Relaxed structures from a DFT study of a free-standing (111) film of 5 cation layers cut from polar orthorhombic (Pca21) HfO2; polar axis c, 1×2 cell, with 1 × (O²⁻ added on the positive face and O²⁻ taken off on the negative face) per 90 Å² cell

They can include metastable forms, forms that only their symmetry keeps from distorting, and reference structures, such as a clean host or a free molecule. Many lattices were held, and may come from another functional. Learned potentials proposed many of the starting structures, and made any amorphous part.

A film (40 Hf and 80 O atoms), relaxed in r2SCAN+rVV10:
120
Lattice="7.1084 0 0 7.0753 12.638 0 0 0 28.1" pbc="T T F"
O 5.442 4.567 6.977
O 0.984 0.009 7.315
O 8.672 5.515 7.315
O 6.9 9.13 7.385
O 12.158 11.983 7.406
O 3.588 2.407 7.459
O 3.907 6.738 7.546
Hf 3.621 4.707 7.918
O 10.338 9.042 8.004
O 6.884 2.457 8.132
Hf 6.958 11.139 8.077
Hf 6.949 4.604 8.207
Hf 8.96 7.394 8.211
Hf 5.322 8.077 8.228
Hf 5.15 1.301 8.29
Hf 1.792 1.625 8.251
Hf 10.714 10.938 8.567
O 6.866 6.683 8.711
O 3.331 0.306 8.988
O 9.123 3.606 9.063
O 12.487 10.001 9.178
O 8.627 10.85 9.226
O 4.931 4.711 9.421
O 13.39 12.635 9.507
O 9.634 6.311 9.671
O 8.109 8.374 10.113
O 4.624 2.061 10.182
O 5.085 7.683 10.243
O 1.525 1.377 10.276
O 7.182 4.609 10.464
O 10.716 10.921 10.642
Hf 7.036 6.753 10.921
Hf 3.42 0.486 11.091
Hf 8.756 3.363 11.132
Hf 8.806 9.974 11.122
Hf 5.324 3.717 11.165
Hf 7.104 0.243 11.342
Hf 12.3 9.608 11.28
Hf 10.67 6.516 11.371
O 6.852 10.772 11.418
O 3.314 4.456 11.528
O 6.907 2.304 11.817
O 10.435 8.583 11.834
O 5.484 5.734 12.03
O 8.936 12.047 11.999
O 5.111 0.193 12.144
O 8.622 6.523 12.165
O 2.804 2.009 12.371
O 6.38 8.278 12.357
O 8.093 4.055 13.132
O 5.117 3.397 13.242
O 8.641 9.708 13.22
O 11.666 10.341 13.173
O 7.188 0.296 13.557
O 10.727 6.603 13.559
Hf 6.977 2.462 13.949
Hf 10.493 8.763 13.974
Hf 8.848 5.674 14.063
Hf 8.719 11.631 14.137
Hf 12.395 12.016 14.079
Hf 5.203 5.331 14.162
O 3.325 0.134 14.272
Hf 3.549 2.244 14.256
O 6.879 6.45 14.345
Hf 7.059 8.533 14.262
O 3.332 4.283 14.782
O 6.844 10.598 14.751
O 5.399 1.414 14.933
O 8.93 7.743 14.945
O 1.563 2.177 15.04
O 5.075 8.467 15.071
O 6.383 4.001 15.324
O 9.878 10.311 15.322
O 4.612 6.01 16.115
O 8.15 12.303 16.085
O 8.684 5.415 16.189
O 12.155 11.743 16.164
O 3.628 2.286 16.5
O 7.103 8.586 16.503
Hf 3.42 4.451 16.894
Hf 6.905 10.768 16.857
Hf 1.756 1.36 16.976
Hf 5.182 1.007 17.121
Hf 8.727 7.34 17.092
Hf 5.27 7.681 17.066
O 6.885 2.122 17.18
Hf 7.113 4.224 17.192
O 10.428 8.465 17.224
Hf 10.53 10.598 17.214
O 3.308 0 17.748
O 6.84 6.249 17.719
O 8.959 3.437 17.875
O 12.425 9.836 17.927
O 5.121 4.05 17.998
O 8.525 10.335 17.972
O 10.058 6.033 18.246
O 13.537 12.307 18.209
O 1.502 1.179 19.022
O 8.217 7.908 18.997
O 4.765 1.575 19.163
O 5.205 7.584 19.219
O 7.184 4.333 19.445
O 10.475 10.664 19.391
Hf 6.979 6.375 19.832
Hf 3.286 0.134 19.932
Hf 5.282 3.488 19.933
Hf 8.689 9.65 19.941
Hf 1.652 2.921 20.038
Hf 12.075 9.515 19.982
Hf 6.822 0.213 20.094
O 3.321 4.118 20.183
Hf 10.5 6.338 20.158
O 8.415 11.719 20.539
O 5.289 5.534 20.742
O 10.379 8.487 20.699
O 6.811 9.415 20.691
O 12.218 11.902 20.666
O 6.837 2.187 20.755
O 8.652 6.14 20.901
O 2.764 1.632 21.123

A film (40 Hf and 80 O atoms), relaxed in r2SCAN+rVV10:
120
Lattice="7.1084 0 0 7.0753 12.638 0 0 0 28.2" pbc="T T F"
O 11.701 9.688 6.995
O 1.078 0.017 7.329
O 4.388 6.463 7.436
O 12.315 12.22 7.437
O 8.632 5.63 7.453
O 3.542 2.55 7.581
O 7.219 8.948 7.659
O 6.916 2.559 8.009
Hf 5.193 8.188 8.15
Hf 6.962 11.201 8.107
Hf 3.403 4.926 8.22
Hf 5.162 1.391 8.347
Hf 1.822 1.587 8.288
Hf 8.598 7.664 8.443
Hf 10.824 10.834 8.422
Hf 7.228 4.571 8.595
O 10.23 8.823 8.736
O 3.385 0.268 8.964
O 6.869 6.581 9.017
O 8.984 3.659 9.198
O 5.147 4.4 9.184
O 12.607 10.127 9.292
O 8.607 10.876 9.269
O 6.435 0.122 9.535
O 9.824 6.264 9.62
O 1.592 1.39 10.337
O 4.611 2.026 10.283
O 5.076 7.744 10.325
O 8.044 8.358 10.337
O 7.191 4.593 10.682
O 10.743 10.946 10.661
Hf 3.45 0.419 11.084
Hf 6.924 6.793 11.12
Hf 8.871 10.032 11.146
Hf 5.307 3.686 11.214
Hf 8.792 3.305 11.324
Hf 12.296 9.651 11.314
Hf 7.123 0.225 11.412
O 3.354 4.449 11.443
Hf 10.647 6.601 11.425
O 6.879 10.789 11.512
O 6.908 2.285 11.905
O 10.421 8.621 11.919
O 5.392 5.725 12.071
O 8.967 12.052 12.074
O 5.126 0.174 12.201
O 8.638 6.491 12.212
O 2.841 1.984 12.457
O 6.294 8.297 12.498
O 8.157 4.022 13.235
O 5.121 3.407 13.301
O 8.633 9.713 13.286
O 11.639 10.367 13.256
O 7.198 0.301 13.643
O 10.72 6.612 13.638
Hf 6.97 2.45 14.039
Hf 10.494 8.785 14.049
Hf 8.856 5.695 14.145
Hf 12.392 12.019 14.146
Hf 5.187 5.332 14.243
Hf 8.72 11.627 14.209
Hf 3.546 2.235 14.343
O 3.325 0.135 14.375
O 6.877 6.443 14.367
Hf 7.057 8.557 14.351
O 6.84 10.607 14.834
O 3.337 4.284 14.862
O 5.397 1.42 15.011
O 8.924 7.744 15.023
O 1.561 2.174 15.127
O 5.068 8.479 15.168
O 6.382 4.006 15.395
O 9.862 10.308 15.411
O 4.615 6.011 16.191
O 12.153 11.746 16.245
O 8.15 12.302 16.17
O 8.68 5.419 16.265
O 3.626 2.287 16.588
O 7.101 8.588 16.587
Hf 6.902 10.775 16.94
Hf 3.417 4.452 16.976
Hf 1.753 1.357 17.059
Hf 5.263 7.688 17.149
Hf 5.178 1.005 17.206
Hf 8.724 7.344 17.176
O 6.88 2.125 17.257
Hf 7.11 4.226 17.269
O 10.423 8.468 17.315
Hf 10.527 10.602 17.296
O 3.305 0.001 17.835
O 6.837 6.252 17.797
O 8.954 3.441 17.954
O 12.422 9.839 18.011
O 5.119 4.054 18.076
O 8.52 10.337 18.059
O 10.058 6.036 18.324
O 13.534 12.31 18.295
O 1.497 1.184 19.105
O 8.214 7.909 19.081
O 4.763 1.578 19.246
O 5.203 7.585 19.304
O 7.18 4.333 19.521
O 10.473 10.666 19.476
Hf 6.976 6.375 19.911
Hf 3.283 0.137 20.018
Hf 5.279 3.49 20.013
Hf 8.685 9.653 20.024
Hf 1.649 2.925 20.12
Hf 12.072 9.516 20.065
Hf 6.819 0.216 20.18
Hf 10.498 6.34 20.238
O 3.319 4.12 20.261
O 8.414 11.723 20.625
O 6.834 2.191 20.839
O 5.286 5.534 20.823
O 10.375 8.487 20.782
O 6.808 9.423 20.775
O 12.214 11.909 20.753
O 8.649 6.136 20.979
O 2.76 1.637 21.205

A film (40 Hf and 80 O atoms), relaxed in r2SCAN+rVV10:
120
Lattice="7.1084 0 0 7.0753 12.638 0 0 0 28.1" pbc="T T F"
O 9.315 6.551 7.008
O 8.312 4.106 7.328
O 5.066 6.02 7.337
O 12.206 11.962 7.319
O 0.893 0.284 7.397
O 3.5 2.463 7.427
O 7.073 8.894 7.387
O 10.667 8.878 7.856
Hf 3.044 5.023 8.026
Hf 1.555 2.12 8.137
Hf 5.454 7.917 8.127
Hf 7.008 11.362 8.101
O 6.524 2.612 8.218
Hf 6.526 4.74 8.23
Hf 8.776 7.961 8.203
Hf 4.941 1.326 8.25
Hf 10.862 10.878 8.5
O 7.103 6.636 8.805
O 8.768 10.556 8.922
O 3.346 0.197 8.97
O 12.629 9.99 9.11
O 4.771 4.564 9.317
O 2.274 3.655 9.41
O 9.813 6.468 9.47
O 13.381 12.629 9.488
O 1.458 1.429 10.194
O 4.587 2.01 10.196
O 5.163 7.655 10.163
O 8.08 8.409 10.238
O 7.091 4.573 10.378
O 10.752 10.875 10.578
Hf 7.041 6.726 10.95
Hf 3.398 0.488 11.009
Hf 5.25 3.696 11.115
Hf 8.867 10.01 11.118
Hf 8.724 3.358 11.239
Hf 12.369 9.596 11.196
Hf 7.093 0.294 11.315
Hf 10.689 6.525 11.304
O 6.904 10.789 11.334
O 3.306 4.514 11.629
O 6.868 2.315 11.841
O 10.471 8.578 11.772
O 8.935 12.056 11.935
O 5.481 5.73 11.985
O 5.09 0.173 12.102
O 8.664 6.483 12.097
O 2.781 2.001 12.357
O 6.351 8.27 12.358
O 11.695 10.33 13.115
O 5.099 3.392 13.227
O 8.041 4.085 13.168
O 8.664 9.708 13.171
O 7.183 0.291 13.524
O 10.755 6.637 13.532
Hf 10.526 8.766 13.925
Hf 6.947 2.465 13.959
Hf 8.886 5.693 14.042
Hf 12.386 12.008 14.028
Hf 5.202 5.33 14.124
Hf 8.718 11.635 14.107
O 3.32 0.132 14.243
Hf 3.544 2.244 14.235
Hf 7.06 8.532 14.242
O 6.888 6.447 14.302
O 6.857 10.595 14.715
O 3.326 4.293 14.757
O 5.388 1.402 14.912
O 8.94 7.745 14.903
O 1.558 2.181 15.019
O 5.084 8.485 15.06
O 6.339 4.001 15.325
O 9.885 10.31 15.28
O 4.606 6.02 16.084
O 12.157 11.735 16.128
O 8.155 12.301 16.051
O 8.681 5.416 16.161
O 3.628 2.29 16.473
O 7.111 8.582 16.476
Hf 6.905 10.766 16.822
Hf 1.756 1.361 16.948
Hf 3.424 4.455 16.868
Hf 5.271 7.681 17.042
Hf 5.181 1 17.091
Hf 8.731 7.34 17.064
O 6.885 2.12 17.151
Hf 7.111 4.226 17.172
O 10.428 8.467 17.199
Hf 10.533 10.596 17.175
O 3.31 0 17.714
O 6.839 6.25 17.694
O 8.96 3.438 17.85
O 12.429 9.835 17.897
O 8.526 10.336 17.937
O 5.119 4.055 17.981
O 10.059 6.033 18.221
O 13.539 12.305 18.176
O 1.503 1.178 18.994
O 8.219 7.908 18.967
O 4.768 1.573 19.135
O 5.204 7.585 19.194
O 7.184 4.333 19.422
O 10.476 10.666 19.354
Hf 6.979 6.378 19.807
Hf 3.287 0.134 19.899
Hf 5.28 3.488 19.912
Hf 8.691 9.652 19.907
Hf 1.654 2.921 20.011
Hf 12.076 9.521 19.953
Hf 6.823 0.212 20.062
Hf 10.501 6.341 20.133
O 3.32 4.119 20.163
O 8.416 11.719 20.508
O 12.221 11.895 20.633
O 6.839 2.184 20.728
O 5.289 5.535 20.717
O 10.379 8.492 20.67
O 6.814 9.416 20.659
O 8.652 6.145 20.875
O 2.768 1.631 21.092
